Relaxed structures: amorphous SiO2/HfO2 with an oxide layer of 50% Al and 50% Ce

Each slab has the added oxide between SiO2 below and HfO2 above. Learned potentials melted, quenched and relaxed it. DFT then relaxed only its middle, for up to 12 steps.

A slab (Al4Ce4Hf24O110Si24), relaxed in r2SCAN:
166
Lattice="10.5 0 0 0 10.5 0 0 0 29" pbc="T T F"
O 8.124 0.929 5.313
O 9.106 3.44 5.513
O 7.974 6.078 5.456
O 7.489 8.835 5.53
O 5.513 0.102 5.626
O 0.269 1.223 5.585
Si 9.298 1.867 5.951
Si 7.098 10.354 5.974
O 2.879 0.58 6.125
O 4.642 2.486 6.217
Si 8.251 4.642 6.235
O 5.643 7.14 6.25
Si 7.268 7.373 6.21
O 6.774 4.021 6.435
O 1.047 9.253 6.389
Si 1.318 0.357 6.505
Si 4.408 0.924 6.509
O 4.247 4.987 6.472
O 2.831 7.26 6.569
Si 5.257 3.793 6.904
Si 4.265 6.544 6.892
Si 1.547 7.996 7.295
O 7.22 0.104 7.586
O 9.171 1.807 7.571
O 9.016 5.047 7.624
O 0.276 7.023 7.578
O 8.074 7.434 7.643
O 1.049 0.831 8.042
O 4.71 0.629 8.099
Si 9.333 6.546 8.198
O 5.75 8.758 8.403
O 5.366 3.629 8.516
O 4.401 6.579 8.514
Si 6.03 10.327 8.64
Si 10.263 1.562 8.723
O 2.059 8.61 8.703
O 2.837 3.448 9.076
O 0.237 2.967 9.38
Si 5.193 7.616 9.461
Si 4.327 3.396 9.745
O 9.454 0.642 9.812
O 9.671 6.582 9.789
O 6.702 0.128 10.06
Si 1.57 3.523 10.081
Si 2.519 8.755 10.225
O 4.351 1.862 10.383
O 6.31 6.881 10.365
O 4.042 8.259 10.441
O 1.284 5.077 10.617
Si 8.07 0.787 10.708
O 7.784 2.389 10.802
O 4.316 4.47 10.936
Si 0.387 6.442 10.863
O 2.484 10.28 10.883
O 1.448 7.735 10.981
Si 3.135 1.289 11.293
O 2.013 2.492 11.277
O 7.072 4.685 11.826
Si 6.538 6.213 11.858
O 8.246 0.127 12.146
Si 7.456 3.151 12.202
O 10.216 6.432 12.31
O 7.686 7.089 12.596
O 0.487 0.926 12.696
Ce 3.352 5.425 12.716
O 5.192 6.412 12.717
O 3.756 1.063 12.785
O 6.205 2.32 12.856
O 8.76 3.075 13.147
Si 9.118 7.066 13.321
Ce 1.176 9.661 13.399
O 1.496 4.774 13.534
Si 4.808 2.049 13.614
O 9.488 8.624 13.608
Al 9.922 1.916 13.692
O 4.092 3.506 13.789
O 2.47 7.829 13.752
Al 8.272 9.97 13.752
O 6.821 9.684 14.602
O 9.26 0.583 14.719
O 9.172 6.23 14.706
O 5.037 1.453 15.115
O 0.383 2.514 15.063
O 3.537 5.958 15.076
Si 3.136 7.558 15.232
O 6.402 4.689 15.254
O 1.406 10.345 15.253
Ce 0.855 4.648 15.461
O 4.332 8.622 15.51
Ce 4.559 4.094 15.968
Hf 5.543 10.105 15.965
Hf 7.937 5.44 16.127
O 2.547 3.548 16.34
Hf 0.044 0.912 16.356
O 9.411 4.166 16.414
O 2.081 7.697 16.456
O 8.84 1.358 17.548
O 7.473 6.705 17.497
O 6.763 9.764 17.589
O 4.023 10.491 17.714
O 0.868 10.146 17.83
O 0.767 2.248 17.892
O 4.017 5.187 17.893
O 0.798 4.813 18.04
Hf 2.606 8.943 18.029
O 7.503 4.112 18.09
O 4.537 2.763 18.18
O 4.428 7.989 18.294
Hf 9.52 3.334 18.352
Hf 2.524 3.573 18.423
Al 5.982 8.659 18.746
Al 6.06 3.422 18.886
Hf 7.968 0.569 19.321
O 9.48 7.138 19.349
O 2.245 7.327 19.294
Hf 4.346 0.952 19.448
Hf 7.795 6.067 19.418
Hf 0.737 0.769 19.535
O 6.361 1.86 19.548
Hf 4.211 6.316 19.502
Hf 0.639 6.162 19.572
O 2.547 1.991 19.674
O 6.207 7.252 19.786
O 9.476 1.989 19.856
O 9.456 4.666 19.931
O 2.535 9.982 19.903
O 9.531 9.973 19.948
O 2.546 4.831 20.013
O 5.851 4.755 19.97
O 5.938 9.946 19.965
O 0.753 0.633 21.614
O 4.253 0.64 21.61
O 7.753 0.64 21.613
O 0.757 5.883 21.618
O 4.254 5.891 21.615
O 7.753 5.892 21.618
O 0.755 3.357 21.808
O 4.254 3.365 21.811
O 7.757 3.366 21.806
O 0.754 8.607 21.799
O 4.255 8.613 21.813
O 7.753 8.614 21.811
Hf 2.504 4.478 22.1
Hf 6.005 4.482 22.096
Hf 9.507 4.48 22.099
Hf 2.503 9.727 22.092
Hf 6.003 9.73 22.098
Hf 9.504 9.729 22.093
Hf 0.753 1.889 23.199
Hf 4.253 1.892 23.196
Hf 7.754 1.896 23.195
Hf 0.754 7.144 23.197
Hf 4.253 7.142 23.202
Hf 7.753 7.146 23.202
O 2.502 0.597 23.564
O 6.001 0.602 23.567
O 9.503 0.599 23.566
O 2.502 3.039 23.628
O 6.006 3.042 23.621
O 9.504 3.041 23.625
O 2.506 5.85 23.572
O 6.002 5.851 23.57
O 9.504 5.851 23.571
O 2.499 8.292 23.623
O 6.004 8.293 23.63
O 9.507 8.294 23.622

A slab (Al4Ce4Hf24O110Si24), relaxed in r2SCAN:
166
Lattice="10.5 0 0 0 10.5 0 0 0 29" pbc="T T F"
O 7.371 4.934 5.314
O 4.651 5.591 5.286
O 2.756 3.813 5.522
O 6.246 7.569 5.501
O 1.428 1.684 5.561
O 9.384 2.866 5.556
O 9.777 0.232 5.826
Si 6.162 5.963 5.803
O 4.251 1.66 5.988
Si 10.389 1.69 6.13
Si 8.045 3.649 6.143
Si 3.29 5.213 6.105
O 2.093 6.323 6.117
O 6.211 10.37 6.127
Si 2.782 2.344 6.21
O 6.855 2.518 6.166
O 8.3 8.687 6.274
Si 6.706 8.83 6.447
O 0.492 8.458 6.464
Si 5.757 1.38 6.601
Si 9.676 9.382 6.71
Si 1.117 7.121 7.156
O 6.214 5.723 7.409
O 8.59 4.231 7.582
O 3.717 4.89 7.635
O 10.267 6.33 7.642
O 10.495 1.789 7.761
O 2.528 2.356 7.829
O 6.161 8.542 7.944
O 5.701 1.542 8.214
O 9.468 9.701 8.28
O 0.676 4.146 8.446
Si 9.78 4.975 8.408
Si 5.046 5.304 8.441
O 2.06 7.514 8.427
Si 1.121 2.605 8.603
O 5.478 4.007 9.304
O 4.789 6.648 9.291
Si 5.701 8.009 9.391
Si 5.511 2.415 9.549
O 9.111 5.487 9.78
Si 9.921 9.587 9.819
O 1.024 9.333 9.927
Si 1.731 7.864 9.977
O 4.751 9.237 9.963
O 1.123 2.142 10.157
O 4.167 1.971 10.379
O 6.76 2.068 10.529
O 0.798 6.662 10.486
O 6.797 7.704 10.507
O 9.277 8.249 10.493
O 9.614 0.496 10.574
Si 9.697 6.661 10.74
O 2.843 7.987 11.147
Si 0.123 1.554 11.31
Si 4.058 9.014 11.409
O 7.169 10.208 11.753
Si 6.795 1.212 11.891
Si 3.889 1.498 11.889
O 3.362 10.44 11.94
O 9.829 2.823 11.996
Al 6.79 8.541 12.033
O 9.37 6.268 12.233
O 0.858 0.744 12.495
O 5.079 8.494 12.515
O 5.333 1.426 12.668
O 2.991 2.493 12.769
O 7.622 2.013 13.03
Si 8.992 2.854 13.389
O 7.785 8.084 13.429
O 0.415 8.411 13.424
Al 9.45 7.443 13.471
Ce 1.668 9.881 13.874
Si 3.171 3.452 14.106
O 4.671 4.145 14.066
O 8.266 4.154 14.084
O 1.933 4.457 14.195
O 9.682 2.066 14.571
Ce 6.098 2.673 14.856
O 9.749 6.603 14.989
O 3.012 7.278 15.062
Al 7.423 8.519 15.136
O 3.355 2.394 15.366
O 5.792 8.987 15.447
O 8.731 9.598 15.416
Ce 1.403 5.988 15.619
O 3.27 10.045 15.627
O 0.879 0.566 15.656
Hf 8.499 5.23 15.787
Ce 4.902 6.611 15.838
O 7.217 6.845 15.807
O 7.195 1.408 15.888
Hf 9.242 0.853 16.082
O 6.688 4.218 16.378
O 10.315 4.479 16.356
O 3.376 5.088 16.387
Al 4.669 9.556 16.627
Hf 2.515 1.05 16.659
O 4.572 8.041 17.538
O 4.587 0.512 17.637
O 9.209 2.326 17.665
O 0.97 8.192 17.87
O 8.508 5.306 18.04
O 9.29 10.218 17.99
O 2.07 2.739 18.137
O 1.45 5.442 18.102
O 5.116 5.65 18.134
O 1.4 0.102 18.19
Hf 3.319 4.443 18.254
Hf 10.28 4.123 18.376
Hf 6.606 4.237 18.442
Si 0.118 9.431 18.619
O 4.796 3.118 18.671
O 7.099 2.535 19.316
Hf 5.256 1.262 19.448
Hf 8.695 1.273 19.422
O 6.794 7.869 19.433
Hf 1.456 6.993 19.515
Hf 4.878 7.191 19.486
Hf 8.42 6.832 19.644
Hf 1.525 1.455 19.666
O 10.027 8.153 19.682
O 10.346 2.673 19.832
O 3.121 8.042 19.8
O 6.893 0.191 19.987
O 3.275 5.478 19.983
O 10.261 5.502 20.001
O 10.465 0.069 20.068
O 3.381 0.704 20.073
O 6.936 5.346 20.088
O 1.586 1.405 21.691
O 5.08 1.403 21.685
O 8.589 1.407 21.683
O 1.586 6.654 21.687
O 5.083 6.654 21.687
O 8.587 6.657 21.685
O 1.584 4.132 21.881
O 5.081 4.133 21.876
O 8.583 4.135 21.878
O 1.586 9.38 21.879
O 5.082 9.383 21.883
O 8.586 9.386 21.879
Hf 3.333 0.001 22.176
Hf 6.834 0 22.17
Hf 10.337 0.003 22.172
Hf 3.332 5.252 22.172
Hf 6.832 5.252 22.17
Hf 10.333 5.251 22.17
Hf 1.583 2.667 23.272
Hf 5.082 2.666 23.266
Hf 8.583 2.665 23.265
Hf 1.584 7.916 23.27
Hf 5.083 7.915 23.271
Hf 8.585 7.918 23.267
O 3.335 1.378 23.645
O 6.835 1.377 23.636
O 10.334 1.377 23.642
O 3.333 6.627 23.642
O 6.835 6.627 23.639
O 10.334 6.628 23.639
O 3.333 3.819 23.698
O 6.831 3.816 23.692
O 10.331 3.818 23.696
O 3.332 9.068 23.703
O 6.834 9.068 23.696
O 10.334 9.07 23.697

A slab (Al4Ce4Hf24O110Si24), relaxed in r2SCAN:
166
Lattice="10.5 0 0 0 10.5 0 0 0 29" pbc="T T F"
O 0.847 8.879 5.046
O 0.932 1.259 5.261
O 0.265 6.257 5.373
O 2.784 7.264 5.388
Si 1.23 7.497 5.816
Si 0.783 10.255 5.897
O 1.045 3.868 5.966
O 8.918 4.305 6.035
O 5.348 8.243 5.998
O 4.71 5.647 6.126
Si 4.135 7.156 6.245
Si 10.377 4.962 6.279
Si 1.398 2.364 6.39
O 9.794 10.191 6.493
O 8.168 1.87 6.616
O 2.973 2.084 6.692
O 4.761 0.127 6.782
O 6.418 3.913 6.813
O 2.071 10.156 6.915
Si 7.937 3.423 6.99
O 7.31 9.97 6.998
Si 5.804 9.42 7.066
Si 8.584 0.428 7.24
Si 3.33 0.616 7.322
Si 5.347 4.935 7.441
O 1.03 7.616 7.445
O 0.608 2.029 7.771
O 10.328 5.417 7.842
O 3.703 7.353 7.804
O 4.253 4.157 8.351
O 5.888 6.121 8.463
O 8.192 3.64 8.563
Si 0.256 6.779 8.61
O 5.713 8.797 8.57
O 9.165 0.664 8.762
O 3.46 0.611 8.929
Si 4.938 7.411 8.86
Si 10.47 1.524 9.173
O 9.437 7.423 9.296
O 2.483 2.757 9.823
Si 3.735 3.753 9.822
O 1.408 6.645 9.807
O 1.03 0.621 9.977
O 10.058 2.77 10.131
Si 8.732 3.674 10.065
Si 2.559 1.161 10.159
O 4.124 7.363 10.26
O 4.976 2.952 10.53
O 8.972 5.183 10.577
O 3.256 5.001 10.691
Si 8.86 6.801 10.678
Si 2.757 6.54 10.757
O 7.29 7.252 10.938
O 7.609 2.989 11.018
Si 6.149 3.448 11.488
O 3.122 0.875 11.6
O 6.017 5.046 11.565
O 9.69 7.285 11.964
Si 6.477 6.49 12.115
O 2.547 6.919 12.311
O 5.945 2.944 13.027
O 5.283 7.076 12.977
Al 3.214 0.895 13.303
O 7.568 6.137 13.312
Al 3.669 7.036 13.641
O 4.933 0.522 13.673
O 1.823 0.033 13.906
Hf 9.222 7.377 13.853
Si 5.977 1.649 14.03
O 7.535 1.069 14.106
O 8.035 8.905 14.223
O 3.151 2.296 14.409
O 0.291 8.388 14.46
O 8.105 3.738 14.606
Ce 6.264 5.041 14.813
O 3.494 8.301 14.845
O 3.836 5.653 14.863
Si 0.772 9.862 14.853
Si 8.257 10.319 14.894
O 9.851 0.262 15.047
O 5.778 2.449 15.486
O 9.209 6.111 15.461
O 6.24 6.857 15.831
Ce 8.451 2.609 16.107
Hf 3.711 2.222 16.195
Al 2.913 5.692 16.349
O 7.674 0.062 16.403
O 1.461 9.719 16.38
O 1.164 6.164 16.484
O 4.43 0.294 16.579
Si 10.175 5.521 16.554
Hf 3.428 9.055 16.566
O 10.314 3.915 16.719
O 2.865 4.003 16.934
O 7.031 4.426 16.945
O 1.921 1.654 17.038
O 3.085 7.142 17.478
Ce 6.409 6.965 17.866
Ce 6.277 0.237 18.081
O 9.835 5.999 18.11
O 5.049 8.824 18.126
Hf 1.067 0.239 18.248
O 10.193 1.802 18.216
O 7.568 2.142 18.154
Hf 1.326 3.275 18.221
O 4.876 5.266 18.306
O 4.964 2.175 18.409
O 0.07 8.858 18.404
Hf 1.185 7.099 18.543
O 7.715 8.519 18.576
Hf 6.318 3.77 18.748
O 2.65 9.66 18.678
O 1.881 5.119 19.093
O 7.283 5.715 19.367
O 2.309 2.04 19.5
Hf 8.944 1.888 19.82
Hf 9.136 9.034 19.826
O 7.836 0.198 19.871
Hf 9.092 5.265 19.93
Hf 3.703 5.581 19.88
Hf 3.95 8.842 19.9
Al 4.002 1.961 20.012
O 2.499 7.36 20.078
O 7.789 3.537 20.188
O 10.344 3.641 20.156
O 10.409 0.194 20.267
O 4.787 0.257 20.275
O 5.056 7.148 20.314
O 10.12 7.124 20.334
O 4.759 3.683 20.369
O 3.862 1.932 21.979
O 9.109 1.931 21.975
O 3.857 5.424 21.981
O 9.106 5.424 21.983
O 3.86 8.923 21.982
O 9.108 8.921 21.981
O 1.134 1.927 22.176
O 6.385 1.925 22.171
O 1.132 5.426 22.184
O 6.383 5.425 22.178
O 1.134 8.923 22.179
O 6.384 8.924 22.176
Hf 0.022 0.175 22.462
Hf 5.272 0.176 22.465
Hf 0.019 3.675 22.468
Hf 5.268 3.675 22.464
Hf 0.019 7.175 22.471
Hf 5.269 7.173 22.465
Hf 2.606 1.926 23.563
Hf 7.856 1.926 23.56
Hf 2.605 5.424 23.568
Hf 7.854 5.424 23.566
Hf 2.605 8.924 23.566
Hf 7.854 8.923 23.564
O 3.899 0.177 23.935
O 9.148 0.178 23.93
O 3.897 3.675 23.937
O 9.148 3.674 23.94
O 3.897 7.174 23.936
O 9.146 7.175 23.941
O 1.459 0.176 23.989
O 6.709 0.177 23.989
O 1.457 3.673 23.995
O 6.707 3.674 23.989
O 1.456 7.177 23.999
O 6.706 7.176 23.992
